Relaxed structures: Fm-3m Ag(111) on R-3c AlF3(10-11)

6 cells of Ag(111) on 2 of AlF3(10-11), with [1-21] along [01-1-1]; the film is strained by +1.2% and −4.1% in the plane and +1.3% along its normal. The learned potential PET-MAD placed the film on the substrate, for up to three pairs of terminations. DFT then relaxed up to 6 Å on each side of the interface, with the rest of the substrate held and the rest of the film rigid, and the same atoms of each slab alone.

The interface (Ag30Al20F60), relaxed in r2SCAN+rVV10:
110
Lattice="-2.3976 4.3842 0 -7.1927 -4.3842 0 0 0 46.08" pbc="T T F"
F -0.258 0.2 6.907
F -4.741 0.969 6.995
F -2.261 1.259 8.185
Al -0.448 0.777 8.423
Al -4.095 0.771 8.477
F -7.07 -2.062 9.002
F -3.382 -0.694 9.035
F -8.365 0.071 9.003
F -5.738 0.097 9.442
F -4.139 2.031 9.636
F -1.022 -0.006 9.903
Al -7.223 -0.689 10.171
Al -2.388 -0.946 10.539
F -8.625 -1.727 10.955
F -3.782 -1.838 11.056
F -2.916 0.543 11.393
F -7.65 0.573 11.361
F -6.187 -1.498 11.511
F -3.843 2.887 11.908
Al -4.828 -2.394 12.365
Al -2.367 1.993 12.367
F -5.752 1.086 12.959
F -0.957 1.087 12.959
F -4.311 -0.973 13.357
F -1.913 3.411 13.357
F -5.752 -3.033 13.755
F -3.354 1.351 13.755
Al -7.193 -3.933 14.342
Al -4.795 0.451 14.342
F -1.441 -0.45 14.929
F -6.236 -0.45 14.929
F -7.677 -2.51 15.327
F -5.28 1.875 15.327
F -8.634 -0.185 15.726
F -3.839 -0.185 15.726
Al -7.193 -1.086 16.312
Al -2.398 -1.086 16.312
F -5.752 -1.986 16.899
F -3.354 2.398 16.899
F -6.708 0.338 17.298
F -1.913 0.338 17.298
F -8.149 -1.722 17.696
F -3.354 -1.722 17.696
Al -4.795 -2.622 18.283
Al -2.398 1.762 18.283
F -6.236 -3.523 18.87
F -3.839 0.861 18.87
F -5.28 -1.199 19.268
F -2.882 3.186 19.268
F -6.236 1.126 19.666
F -1.441 1.126 19.666
Al -7.193 -4.159 20.253
Al -4.795 0.225 20.253
F -8.149 -0.675 20.84
F -3.354 -0.675 20.84
F -6.708 -2.735 21.238
F -4.311 1.649 21.238
F -5.744 -0.415 21.642
F -0.964 -0.403 21.643
Al -7.187 -1.318 22.213
Al -2.402 -1.304 22.239
F -1.461 2.196 22.753
F -3.852 -2.186 22.865
F -7.681 0.112 23.166
F -2.909 0.126 23.227
F -6.237 -1.94 23.631
F -3.834 2.438 23.624
Al -4.834 -2.909 24.21
Al -2.349 1.581 24.179
F -0.904 0.644 24.615
F -5.692 0.607 24.692
F -1.83 2.951 25.178
F -4.314 -1.543 25.322
F -8.097 0.75 25.559
F -3.258 0.89 25.617
Al -4.674 0.013 25.967
Al -0.146 -0.002 26.099
F -3.806 3.378 26.612
F -7.502 -3.072 27.132
F -5.604 0.072 27.299
Ag -7.371 -2.864 29.685
Ag -4.959 -1.421 29.725
Ag -7.377 0.054 29.713
Ag -2.583 0.053 29.672
Ag -4.961 1.532 29.716
Ag -2.574 2.977 29.668
Ag -9.048 0.037 32.05
Ag -1.853 1.498 32.045
Ag -6.648 -1.431 32.059
Ag -4.246 0.038 32.064
Ag -6.643 1.492 32.071
Ag -4.246 2.966 32.062
Ag -5.931 -2.892 34.431
Ag -8.329 -1.43 34.431
Ag -3.533 -1.43 34.431
Ag -5.931 0.031 34.431
Ag -1.136 0.031 34.431
Ag -3.533 1.493 34.431
Ag -7.593 -2.892 36.801
Ag -5.196 -1.431 36.801
Ag -7.593 0.031 36.801
Ag -2.798 0.031 36.801
Ag -5.196 1.492 36.801
Ag -2.798 2.954 36.801
Ag -6.843 -1.43 39.198
Ag -9.241 0.031 39.198
Ag -4.446 0.031 39.198
Ag -6.843 1.492 39.198
Ag -2.048 1.492 39.198
Ag -4.446 2.954 39.198

The strained slab of Fm-3m Ag(111) alone (Ag30), relaxed in r2SCAN+rVV10:
30
Lattice="-2.3976 4.3842 0 -7.1927 -4.3842 0 0 0 23.04" pbc="T T F"
Ag -7.365 -2.843 6.78
Ag -4.968 -1.381 6.78
Ag -7.365 0.08 6.781
Ag -2.57 0.08 6.781
Ag -4.968 1.542 6.78
Ag -2.57 3.003 6.781
Ag -6.632 -1.393 9.148
Ag -9.029 0.068 9.148
Ag -4.234 0.068 9.148
Ag -6.632 1.529 9.148
Ag -1.837 1.53 9.147
Ag -4.234 2.991 9.148
Ag -5.905 -2.856 11.52
Ag -8.303 -1.395 11.52
Ag -3.508 -1.395 11.52
Ag -5.905 0.067 11.52
Ag -1.11 0.067 11.52
Ag -3.508 1.528 11.52
Ag -7.567 -2.856 13.89
Ag -5.17 -1.395 13.89
Ag -7.568 0.066 13.89
Ag -2.772 0.066 13.89
Ag -5.17 1.528 13.89
Ag -2.772 2.989 13.89
Ag -6.818 -1.395 16.288
Ag -9.215 0.067 16.288
Ag -4.42 0.067 16.288
Ag -6.818 1.528 16.288
Ag -2.023 1.528 16.288
Ag -4.42 2.99 16.288
